Relaxed surfaces of CuZn2InSe4 (I-42m)

Miller indices refer to the conventional cell with roughly a = 5.8 Å, c = 11.6 Å. A slab's termination, or an adsorbate's site, needn't be the most stable one. Unless it was free, the lattice is the bulk crystal's, which may come from another functional.

A (102) slab with S added as an adsorbate (Cu4In4SSe16Zn8), relaxed in HSE06+D4 with the first 16 atoms held:
33
Lattice="5.7345 0 0 0 16.2394 0 0 0 20.6014" pbc="T T F"
Se 4.31 11.985 5.704
Se 4.165 4.02 5.788
Se 4.32 8.057 5.834
Se 4.296 0.059 5.888
Cu 3.248 6.084 6.514
Zn 3.162 9.983 6.508
Zn 3.108 2.066 6.604
In 3.227 14.06 6.58
Cu 5.485 12.187 7.801
Zn 5.647 0.049 7.924
In 5.542 4.218 7.949
Zn 5.594 8.095 7.861
Se 1.239 10.209 7.947
Se 1.461 6.204 8.063
Se 1.329 2.01 8.199
Se 1.211 14.17 8.168
Se 4.164 0.015 9.917
Se 4.168 12.212 9.89
Se 4.279 8.004 10.016
Se 4.056 4.029 10.056
In 2.682 10.013 10.12
Cu 2.649 1.982 10.183
Zn 2.656 6.116 10.221
Zn 2.757 14.18 10.189
Zn 0.215 12.123 11.479
In 0.348 0.152 11.619
Cu 0.333 8.03 11.599
Zn 5.732 4.239 11.758
Se 1.29 10.156 12.248
Se 1.407 14.126 12.221
Se 1.417 6.027 12.272
Se 2.217 1.784 12.504
S 0.024 2.25 13.059
